Relaxed point defects in C2H3ON2 (Cmcm)

Each is one defect in a periodic cell, named by the atoms that it adds and removes. Nearby atoms may have rearranged, and its site needn't be the most stable one. Unless it was free, the lattice is the bulk crystal's, which may come from another functional.

N in place of one O atom (C32H48N33O15, charge +1), loosely relaxed in r2SCAN+rVV10:
128
Lattice="7.4033 -6.9974 0 -7.4033 -6.9974 0 0 0 -10.5477" pbc="T T T"
O -0.002 -1.984 -10.165
O -0.003 -8.963 -10.133
O -3.716 -5.453 -10.126
O 3.737 -5.461 -10.144
C 0 -12.589 -9.851
C -3.706 -9.089 -9.825
C 3.701 -9.09 -9.827
C 0.005 -5.589 -9.835
H -1.643 -9.352 -9.514
H 1.64 -9.342 -9.508
H -5.333 -5.863 -9.532
H -2.052 -5.855 -9.513
H 2.062 -5.873 -9.523
H 5.342 -5.871 -9.529
H -1.645 -2.4 -9.536
H 1.639 -2.387 -9.528
N -6.294 -5.972 -9.153
N -4.819 -9.427 -9.119
N -2.597 -9.445 -9.131
N 2.592 -9.425 -9.12
N 6.301 -5.973 -9.145
N -1.102 -5.927 -9.124
N 1.112 -5.944 -9.135
N -2.592 -2.451 -9.133
H -6.143 -7.683 -7.968
H 6.191 -7.714 -7.995
C -6.622 -6.69 -7.955
C 6.636 -6.709 -7.957
H -2.475 -11.137 -7.892
H 2.47 -11.136 -7.905
C -2.922 -10.137 -7.903
C 2.917 -10.137 -7.903
H -1.22 -7.633 -7.906
H 1.233 -7.633 -7.894
C -0.776 -6.635 -7.904
C 0.789 -6.636 -7.905
H -2.477 -4.144 -7.897
H 2.471 -4.144 -7.91
C -2.921 -3.145 -7.906
C 2.917 -3.146 -7.904
N -2.599 -9.42 -6.688
N 2.596 -9.441 -6.675
N 4.813 -9.423 -6.694
N -6.292 -6.051 -6.695
N 6.284 -6.101 -6.69
N -1.103 -5.931 -6.683
N 1.113 -5.915 -6.692
N 2.587 -2.447 -6.682
H 1.643 -9.35 -6.292
H -1.646 -9.336 -6.301
H 5.325 -5.969 -6.334
H -5.337 -5.939 -6.314
H -2.053 -5.866 -6.291
H 2.062 -5.851 -6.298
H -1.641 -2.364 -6.296
H 1.637 -2.376 -6.288
C -0.014 -12.68 -5.999
C -3.71 -9.078 -5.985
C 3.707 -9.081 -5.983
C 0.004 -5.576 -5.983
O -0.003 -8.926 -5.691
O -3.728 -5.486 -5.676
O 3.73 -5.444 -5.69
O 0.001 -1.969 -5.662
N -0.018 -12.04 -4.895
O -3.713 -8.522 -4.864
O 3.712 -8.525 -4.861
O 0.004 -5.029 -4.856
C -0.002 -8.391 -4.557
C -3.714 -4.929 -4.553
C 3.713 -4.885 -4.57
C 0.001 -1.393 -4.552
H -1.634 -11.476 -4.285
H -1.655 -4.649 -4.252
H 1.627 -11.637 -4.214
H -5.343 -8.105 -4.243
H -2.059 -8.119 -4.242
H 2.057 -8.12 -4.245
H 5.343 -8.119 -4.238
H 1.656 -4.672 -4.236
N -2.594 -11.438 -3.899
N -1.11 -8.054 -3.85
N -6.297 -8.005 -3.863
N 1.107 -8.048 -3.856
N 6.297 -8.019 -3.854
N -2.606 -4.566 -3.863
N -4.815 -4.579 -3.835
N 2.605 -4.603 -3.836
H 2.482 -9.841 -2.655
H 2.451 -2.867 -2.654
C -2.928 -10.808 -2.633
C 2.921 -10.84 -2.629
H -2.505 -9.803 -2.598
C 0.782 -7.351 -2.63
C -6.624 -7.315 -2.632
C -0.783 -7.348 -2.629
C 6.619 -7.314 -2.63
H -1.227 -6.351 -2.63
H 1.229 -6.354 -2.624
H -6.176 -6.32 -2.618
H 6.172 -6.319 -2.63
C -2.919 -3.862 -2.637
C 2.913 -3.857 -2.632
H -2.464 -2.869 -2.636
N 2.593 -11.517 -1.398
N -1.11 -8.053 -1.408
N 1.107 -8.065 -1.414
N 6.292 -8.03 -1.415
N -2.597 -4.576 -1.416
N 4.817 -4.559 -1.444
N 2.603 -4.543 -1.398
N 1.107 -1.051 -1.427
H -1.639 -11.605 -1.046
H 1.643 -11.594 -1.015
H -5.345 -8.137 -1.038
H -2.059 -8.125 -1.018
H 2.057 -8.143 -1.024
H 5.339 -8.129 -1.033
H -1.645 -4.659 -1.029
H 1.65 -4.65 -1.018
C -0.002 -8.41 -0.711
C -3.708 -4.901 -0.706
C 3.718 -4.906 -0.721
C -0.003 -1.415 -0.732
O -0.003 -12.008 -0.404
O -3.711 -8.538 -0.401
O 3.704 -8.538 -0.403
O 0.005 -5.045 -0.416

N in place of one O atom (C32H48N33O15, charge -1), loosely relaxed in r2SCAN+rVV10:
128
Lattice="7.4033 -6.9974 0 -7.4033 -6.9974 0 0 0 -10.5477" pbc="T T T"
O -0.001 -1.957 -10.159
O 0 -8.945 -10.143
O -3.702 -5.458 -10.112
O 3.703 -5.457 -10.111
C 0.002 -12.596 -9.825
C -3.699 -9.072 -9.829
C 3.698 -9.072 -9.828
C 0.002 -5.595 -9.816
H -1.64 -9.344 -9.525
H 1.64 -9.346 -9.524
H -5.342 -5.858 -9.507
H 5.343 -5.856 -9.508
H -2.06 -5.849 -9.501
H 2.062 -5.848 -9.499
H -1.652 -2.346 -9.519
H 1.652 -2.347 -9.519
N -1.107 -12.946 -9.125
N -4.805 -9.408 -9.118
N -2.59 -9.437 -9.139
N 2.59 -9.44 -9.138
N 4.805 -9.408 -9.119
N -6.295 -5.951 -9.123
N -1.107 -5.941 -9.117
N 1.109 -5.939 -9.113
H -2.466 -11.123 -7.893
H 2.466 -11.125 -7.89
C -2.914 -10.129 -7.908
C 2.912 -10.13 -7.906
H -6.178 -7.639 -7.881
H -1.226 -7.616 -7.857
H 1.227 -7.616 -7.858
H 6.174 -7.635 -7.88
C -6.62 -6.642 -7.892
C -0.785 -6.619 -7.876
C 0.784 -6.62 -7.876
C 6.619 -6.639 -7.892
H -2.491 -4.142 -7.93
H 2.49 -4.142 -7.927
C -2.925 -3.142 -7.91
C 2.924 -3.142 -7.909
N -1.113 -12.912 -6.681
N 1.117 -12.917 -6.682
N -2.593 -9.397 -6.702
N 2.59 -9.397 -6.701
N -1.112 -5.885 -6.675
N 1.112 -5.886 -6.675
N -2.598 -2.461 -6.679
N 2.595 -2.458 -6.679
H -1.653 -9.365 -6.285
H 1.65 -9.364 -6.284
H -5.328 -5.83 -6.283
H -2.068 -5.816 -6.273
H 2.068 -5.816 -6.273
H 5.332 -5.825 -6.282
H -1.646 -2.383 -6.294
H 1.644 -2.382 -6.294
C 0.003 -12.564 -6.003
C -3.703 -9.089 -5.982
C 3.7 -9.09 -5.982
C 0 -5.519 -5.983
O -0.001 -8.94 -5.681
O -3.716 -5.495 -5.678
O 3.717 -5.497 -5.686
O -0.001 -1.953 -5.704
O -3.707 -8.549 -4.855
O 3.704 -8.549 -4.855
O 0.002 -4.938 -4.878
N 0.001 -11.97 -4.836
C 0 -8.385 -4.557
C -0.001 -1.41 -4.572
C -3.768 -4.948 -4.524
C 3.768 -4.949 -4.533
H -0.947 -11.742 -4.424
H 0.953 -11.745 -4.424
H -5.346 -8.131 -4.262
H 5.344 -8.131 -4.264
H -1.689 -4.63 -4.271
H 1.695 -4.629 -4.272
H -2.061 -8.131 -4.239
H 2.059 -8.131 -4.236
N -2.534 -11.574 -3.889
N 2.529 -11.575 -3.888
N -1.108 -8.032 -3.862
N 1.106 -8.034 -3.858
N -1.109 -1.065 -3.873
N 1.107 -1.067 -3.872
N -2.605 -4.677 -3.813
N 2.61 -4.676 -3.814
C -2.921 -10.906 -2.671
C 2.919 -10.908 -2.671
C -6.62 -7.344 -2.657
C 6.618 -7.342 -2.659
H -6.164 -6.352 -2.678
H 6.162 -6.35 -2.678
H -2.474 -2.897 -2.694
H 2.471 -2.898 -2.693
H -2.483 -9.906 -2.619
H 2.48 -9.908 -2.619
C -0.782 -7.324 -2.644
C 0.784 -7.323 -2.64
H -1.231 -6.33 -2.649
H 1.233 -6.33 -2.649
C -2.917 -3.893 -2.648
C 2.914 -3.894 -2.646
N -6.297 -8.041 -1.428
N -1.105 -8.028 -1.418
N 1.105 -8.026 -1.414
N 6.294 -8.041 -1.431
N -4.802 -4.635 -1.435
N 4.801 -4.632 -1.435
N -2.595 -4.527 -1.379
N 2.595 -4.527 -1.377
H -1.655 -11.702 -1.046
H 1.654 -11.705 -1.045
H -5.346 -8.132 -1.045
H -2.057 -8.127 -1.039
H 2.057 -8.126 -1.036
H 5.344 -8.131 -1.047
H -1.646 -4.646 -1.007
H 1.646 -4.647 -1.005
C -0.001 -8.386 -0.72
C -3.702 -4.919 -0.706
C 3.702 -4.917 -0.704
C -0.002 -1.397 -0.736
O 0 -12.044 -0.402
O -3.7 -8.513 -0.402
O 3.699 -8.514 -0.401
O 0 -5.053 -0.398
